Relaxed structures from a DFT study of SiCl3 adsorbed on hydroxylated α-Al2O3(0001), with 15.3 bridging OH per nm²

They can include metastable forms and reference structures, such as a clean host or a free molecule. Learned potentials proposed many of the starting structures, and made any amorphous part.

The free adsorbate (3 Cl and 1 Si atoms, net moment 1 μB), relaxed in r2SCAN+rVV10:
4
pbc="F F F"
Si -0.435 -0.026 -0.263
Cl 1.002 -1.12 -1.218
Cl 0.166 1.923 -0.132
Cl -0.733 -0.777 1.613

A slab (49 Al, 3 Cl, 21 H, 84 O and 1 Si atoms, net moment 1 μB), relaxed in r2SCAN+rVV10 with the first 35 atoms held:
158
Lattice="12.5758 0 0 -6.2879 10.891 0 0 0 28" pbc="T T F"
Al 0.001 0 5
Al 8.085 1.556 5
Al 3.594 3.112 5
Al -0.897 4.668 5
Al 7.187 6.224 5
Al 2.696 7.78 5
Al -1.796 9.335 5
O 11.002 0.59 5.137
O 1.299 1.069 5.137
O 3.871 1.453 5.137
O 6.511 2.146 5.137
O 9.383 2.625 5.137
O -0.621 3.009 5.137
O 2.019 3.702 5.137
O 4.892 4.181 5.137
O 7.464 4.565 5.137
O -2.472 5.258 5.137
O 0.401 5.737 5.137
O 2.972 6.121 5.137
O 5.612 6.814 5.137
O -4.091 7.293 5.137
O -1.519 7.677 5.137
O 1.121 8.369 5.137
O 3.994 8.848 5.137
O 6.565 9.233 5.137
O -3.37 9.925 5.137
O -0.498 10.404 5.137
O 2.074 10.789 5.137
Al 5.391 1.038 6.002
Al 0.899 2.594 6.002
Al 8.984 4.149 6.002
Al 4.492 5.705 6.002
Al 0.001 7.261 6.002
Al -4.49 8.817 6.002
Al 3.594 10.373 6.002
Al 2.695 0.52 6.279
Al 10.778 2.075 6.277
Al 6.289 3.632 6.283
Al 1.799 5.188 6.278
Al -2.695 6.741 6.283
Al 5.39 8.296 6.282
Al 0.902 9.854 6.28
O 4.275 0.059 7.288
O 6.785 0.553 7.285
O 9.595 0.93 7.276
O -0.224 1.624 7.267
O 2.298 2.114 7.274
O 5.104 2.484 7.28
O 7.868 3.177 7.279
O 10.38 3.672 7.274
O 0.611 4.046 7.275
O 3.38 4.732 7.275
O 5.893 5.226 7.279
O 8.7 5.604 7.279
O -1.114 6.292 7.279
O 1.4 6.779 7.273
O 4.212 7.154 7.277
O 6.974 7.846 7.283
O -3.093 8.351 7.293
O -0.279 8.717 7.284
O 2.482 9.398 7.278
O 4.992 9.891 7.272
O -4.768 10.269 7.29
Al 12.562 0.001 8.138
Al 3.592 3.115 8.15
Al 8.088 1.555 8.154
Al -0.905 4.67 8.152
Al 7.19 6.223 8.158
Al 2.702 7.771 8.151
Al -1.783 9.334 8.15
Al 5.394 1.04 8.616
Al 0.884 2.619 8.593
Al 8.98 4.147 8.614
Al 4.498 5.7 8.616
Al 0.008 7.253 8.613
Al -4.492 8.818 8.622
Al 3.585 10.364 8.613
O 1.068 0.975 9.415
O 2.213 3.584 9.448
O -1.532 7.897 9.445
O 1.324 8.25 9.446
O 8.355 0.115 9.464
O 11.175 0.469 9.461
O 3.867 1.644 9.465
O 6.702 2.032 9.464
O 9.197 2.513 9.46
O -0.629 3.231 9.456
O 4.714 4.06 9.46
O 7.469 4.792 9.466
O -2.287 5.143 9.462
O 0.22 5.623 9.462
O 2.978 6.333 9.461
O 5.805 6.7 9.468
O 8.309 7.195 9.475
O 3.818 8.735 9.463
O 6.567 9.459 9.464
O -3.167 9.845 9.539
O -0.701 10.311 9.516
Al 2.593 0.566 10.282
Al 10.773 2.066 10.388
Al 6.304 3.632 10.404
Al 1.81 5.168 10.39
Al -2.69 6.726 10.399
Al 5.397 8.29 10.399
Al 0.929 9.835 10.391
Al 12.539 0.007 10.716
Al 8.06 1.572 10.726
Al 3.608 3.121 10.73
Al -0.913 4.674 10.721
Al 7.172 6.244 10.736
Al 2.685 7.784 10.723
Al -1.776 9.295 10.724
O 2.505 1.945 11.514
O 5.147 2.653 11.543
O -0.215 8.827 11.487
O -4.738 10.476 11.544
O 6.918 0.435 11.61
O 9.598 1.089 11.563
O -0.425 1.536 11.604
H 0.296 2.185 11.628
O 7.675 3.094 11.623
O -2.05 3.549 11.596
O 0.63 4.183 11.561
O 3.171 4.63 11.622
O 6.039 5.116 11.6
O 8.715 5.775 11.574
O -1.312 6.195 11.611
O 1.552 6.652 11.598
H -0.552 6.799 11.644
O 4.223 7.316 11.567
O 6.77 7.768 11.628
O -2.907 8.225 11.636
O 2.289 9.313 11.614
O 5.147 9.775 11.614
H 8.434 3.699 11.659
H 3.923 5.244 11.672
H 7.519 8.384 11.677
H 3.045 9.922 11.654
H 5.182 0.431 11.878
O -1.937 10.78 12.052
H -0.048 8.837 12.434
H 7.25 0.174 12.475
H 9.766 1.307 12.48
H 2.453 1.822 12.471
H 5.31 2.721 12.485
H -1.709 3.29 12.455
H 0.795 4.42 12.475
H 6.354 4.835 12.462
H 8.884 6.004 12.488
H 1.895 6.397 12.457
H 4.388 7.545 12.482
H -2.53 7.937 12.476
H 5.51 9.517 12.465
H -4.694 10.813 12.451
Si -2.217 10.578 13.763
Cl 2.2 0.943 14.345
Cl -1.05 8.778 14.401
Cl 5.439 1.109 14.493

A slab (49 Al, 3 Cl, 21 H, 84 O and 1 Si atoms, net moment 1 μB), relaxed in r2SCAN+rVV10 with the first 35 atoms held:
158
Lattice="12.5758 0 0 -6.2879 10.891 0 0 0 28" pbc="T T F"
Al 0.001 0 5
Al 8.085 1.556 5
Al 3.594 3.112 5
Al -0.897 4.668 5
Al 7.187 6.224 5
Al 2.696 7.78 5
Al -1.796 9.335 5
O 11.002 0.59 5.137
O 1.299 1.069 5.137
O 3.871 1.453 5.137
O 6.511 2.146 5.137
O 9.383 2.625 5.137
O -0.621 3.009 5.137
O 2.019 3.702 5.137
O 4.892 4.181 5.137
O 7.464 4.565 5.137
O -2.472 5.258 5.137
O 0.401 5.737 5.137
O 2.972 6.121 5.137
O 5.612 6.814 5.137
O -4.091 7.293 5.137
O -1.519 7.677 5.137
O 1.121 8.369 5.137
O 3.994 8.848 5.137
O 6.565 9.233 5.137
O -3.37 9.925 5.137
O -0.498 10.404 5.137
O 2.074 10.789 5.137
Al 5.391 1.038 6.002
Al 0.899 2.594 6.002
Al 8.984 4.149 6.002
Al 4.492 5.705 6.002
Al 0.001 7.261 6.002
Al -4.49 8.817 6.002
Al 3.594 10.373 6.002
Al 2.696 0.52 6.279
Al 10.778 2.075 6.277
Al 6.289 3.632 6.283
Al 1.799 5.188 6.279
Al -2.695 6.741 6.284
Al 5.39 8.296 6.282
Al 0.902 9.853 6.281
O 4.278 0.06 7.29
O 6.784 0.552 7.287
O 9.595 0.93 7.275
O -0.224 1.624 7.266
O 2.299 2.114 7.275
O 5.104 2.484 7.279
O 7.868 3.175 7.278
O 10.38 3.672 7.275
O 0.611 4.047 7.276
O 3.379 4.732 7.276
O 5.893 5.225 7.278
O 8.7 5.602 7.276
O -1.114 6.293 7.28
O 1.4 6.78 7.274
O 4.211 7.153 7.277
O 6.973 7.847 7.28
O -3.092 8.35 7.294
O -0.279 8.718 7.286
O 2.481 9.397 7.278
O 4.992 9.891 7.272
O -4.768 10.269 7.29
Al 12.56 0.001 8.139
Al 3.593 3.116 8.148
Al 8.089 1.554 8.153
Al -0.906 4.67 8.153
Al 7.19 6.223 8.155
Al 2.702 7.771 8.152
Al -1.784 9.334 8.157
Al 5.397 1.037 8.616
Al 0.881 2.621 8.592
Al 8.98 4.146 8.613
Al 4.497 5.7 8.615
Al 0.008 7.252 8.614
Al -4.491 8.817 8.621
Al 3.585 10.363 8.614
O 1.063 0.977 9.413
O 8.354 0.114 9.459
O 11.175 0.467 9.464
O 3.874 1.645 9.467
O 6.699 2.035 9.462
O 9.197 2.512 9.46
O -0.63 3.231 9.457
O 2.214 3.58 9.451
O 4.714 4.061 9.461
O 7.467 4.789 9.463
O -2.287 5.142 9.461
O 0.221 5.622 9.464
O 2.978 6.332 9.461
O 5.802 6.698 9.467
O 8.304 7.187 9.462
O -1.523 7.898 9.453
O 1.318 8.249 9.453
O 3.817 8.733 9.462
O 6.568 9.459 9.464
O -3.158 9.854 9.529
O -0.705 10.31 9.531
Al 2.587 0.567 10.264
Al 10.773 2.066 10.391
Al 6.306 3.63 10.399
Al 1.81 5.167 10.393
Al -2.693 6.724 10.397
Al 5.396 8.289 10.398
Al 0.927 9.833 10.397
Al 12.541 0.007 10.722
Al 8.06 1.569 10.724
Al 3.608 3.116 10.728
Al -0.912 4.678 10.725
Al 7.17 6.243 10.73
Al 2.685 7.783 10.724
Al -1.772 9.289 10.74
O 2.514 1.932 11.512
O -0.224 8.815 11.536
O -4.728 10.472 11.533
O 6.914 0.438 11.585
O 9.598 1.088 11.56
O -0.423 1.535 11.607
H 0.3 2.184 11.632
O 5.144 2.651 11.565
O 7.674 3.093 11.621
O -2.05 3.55 11.596
O 0.63 4.182 11.564
O 3.174 4.624 11.625
O 6.041 5.112 11.605
O 8.709 5.768 11.57
O -1.321 6.195 11.616
O 1.558 6.647 11.599
O 4.224 7.314 11.568
O 6.772 7.767 11.621
O -2.951 8.225 11.563
O 2.286 9.31 11.608
O 5.151 9.773 11.617
H 8.435 3.697 11.652
H 3.923 5.243 11.672
H -0.579 6.82 11.663
H 7.525 8.381 11.653
H 3.034 9.928 11.661
H 5.218 0.396 11.911
O -1.89 10.756 12.175
H -4.64 10.779 12.445
H 7.198 0.184 12.476
H 9.756 1.287 12.483
H 2.504 1.779 12.466
H 5.282 2.88 12.485
H -1.715 3.288 12.456
H 0.795 4.426 12.475
H 6.398 4.842 12.454
H 8.896 5.986 12.483
H 1.903 6.398 12.46
H 4.385 7.552 12.481
H -2.737 8.027 12.481
H -0.002 8.963 12.462
H 5.517 9.51 12.466
Si -1.933 10.768 13.909
Cl 2.347 0.889 14.339
Cl 0.216 10.29 14.415
Cl -2.636 8.88 14.517

A slab (49 Al, 3 Cl, 21 H, 84 O and 1 Si atoms, net moment 1 μB), relaxed in r2SCAN+rVV10 with the first 35 atoms held:
158
Lattice="12.5758 0 0 -6.2879 10.891 0 0 0 28" pbc="T T F"
Al 0.001 0 5
Al 8.085 1.556 5
Al 3.594 3.112 5
Al -0.897 4.668 5
Al 7.187 6.224 5
Al 2.696 7.78 5
Al -1.796 9.335 5
O 11.002 0.59 5.137
O 1.299 1.069 5.137
O 3.871 1.453 5.137
O 6.511 2.146 5.137
O 9.383 2.625 5.137
O -0.621 3.009 5.137
O 2.019 3.702 5.137
O 4.892 4.181 5.137
O 7.464 4.565 5.137
O -2.472 5.258 5.137
O 0.401 5.737 5.137
O 2.972 6.121 5.137
O 5.612 6.814 5.137
O -4.091 7.293 5.137
O -1.519 7.677 5.137
O 1.121 8.369 5.137
O 3.994 8.848 5.137
O 6.565 9.233 5.137
O -3.37 9.925 5.137
O -0.498 10.404 5.137
O 2.074 10.789 5.137
Al 5.391 1.038 6.002
Al 0.899 2.594 6.002
Al 8.984 4.149 6.002
Al 4.492 5.705 6.002
Al 0.001 7.261 6.002
Al -4.49 8.817 6.002
Al 3.594 10.373 6.002
Al 2.696 0.52 6.282
Al 10.78 2.075 6.28
Al 6.288 3.63 6.282
Al 1.797 5.186 6.281
Al -2.692 6.742 6.28
Al 5.39 8.299 6.28
Al 0.898 9.854 6.28
O 4.274 0.065 7.28
O 6.788 0.56 7.277
O 9.596 0.933 7.277
O -0.214 1.622 7.278
O 2.298 2.114 7.279
O 5.106 2.49 7.278
O 7.869 3.179 7.279
O 10.382 3.67 7.276
O 0.616 4.044 7.278
O 3.378 4.733 7.281
O 5.89 5.232 7.283
O 8.701 5.604 7.28
O -1.113 6.288 7.279
O 1.399 6.782 7.276
O 4.211 7.156 7.282
O 6.97 7.844 7.284
O -3.094 8.337 7.281
O -0.284 8.712 7.277
O 2.477 9.402 7.276
O 4.994 9.893 7.279
O -4.778 10.265 7.283
Al 7.19 6.223 8.147
Al 2.692 7.779 8.147
Al -0.002 0.003 8.151
Al 8.084 1.556 8.151
Al 3.595 3.111 8.154
Al -0.895 4.665 8.15
Al -1.794 9.333 8.152
Al 5.388 1.038 8.612
Al 0.899 2.592 8.613
Al 8.984 4.148 8.611
Al 4.49 5.707 8.617
Al -0.003 7.258 8.611
Al -4.492 8.819 8.61
Al 3.587 10.38 8.607
O 3.794 8.742 9.448
O 8.359 0.121 9.462
O 11.191 0.482 9.454
O 1.115 0.957 9.465
O 3.871 1.678 9.463
O 6.694 2.034 9.465
O 9.198 2.519 9.464
O -0.62 3.229 9.463
O 2.205 3.588 9.467
O 4.708 4.079 9.469
O 7.455 4.786 9.453
O -2.28 5.144 9.457
O 0.219 5.629 9.464
O 2.97 6.344 9.462
O 5.805 6.716 9.492
O 8.292 7.194 9.485
O -1.521 7.898 9.462
O 1.301 8.255 9.464
O 6.564 9.438 9.483
O -3.186 9.81 9.469
O -0.684 10.297 9.463
Al 2.704 0.518 10.391
Al 10.782 2.071 10.388
Al 6.287 3.624 10.395
Al 1.8 5.182 10.391
Al -2.678 6.736 10.39
Al 5.348 8.308 10.371
Al 0.897 9.851 10.389
Al -0.012 0.023 10.725
Al 8.062 1.574 10.721
Al 3.571 3.131 10.728
Al -0.914 4.682 10.721
Al 7.184 6.211 10.712
Al 2.665 7.795 10.719
Al -1.815 9.355 10.725
O 8.732 5.748 11.525
H 7.574 8.402 11.538
O 5.124 9.783 11.544
O 6.933 0.444 11.602
O 9.603 1.099 11.57
O -0.424 1.536 11.628
O 2.443 1.997 11.604
O 5.113 2.661 11.571
O 7.661 3.096 11.621
O -2.044 3.553 11.607
H 8.415 3.709 11.642
O 0.625 4.207 11.567
O 3.171 4.654 11.627
O 6.045 5.123 11.608
O -1.312 6.205 11.622
O 1.549 6.666 11.61
O 4.222 7.337 11.557
O -2.938 8.218 11.611
O -0.276 8.877 11.566
O 2.272 9.322 11.617
H 3.013 9.951 11.622
O -4.761 10.428 11.565
O -2.218 10.876 11.622
H 4.823 0.599 11.655
H 0.328 2.152 11.661
H 3.925 5.267 11.655
H -0.557 6.816 11.654
O 6.843 7.769 11.719
H 7.299 0.173 12.447
H -1.663 3.28 12.444
H -2.561 7.936 12.449
H 9.755 1.371 12.475
H 2.801 1.724 12.452
H 5.284 2.898 12.482
H 0.792 4.449 12.477
H 6.392 4.876 12.47
H 8.911 5.844 12.46
H 1.924 6.393 12.451
H 4.343 7.583 12.479
H -0.112 9.114 12.478
H 5.185 9.637 12.489
H -4.577 10.644 12.481
Si 7.201 8.098 13.863
Cl 7.537 6.112 14.446
Cl 5.194 8.397 14.452
Cl -4.321 9.206 15.345
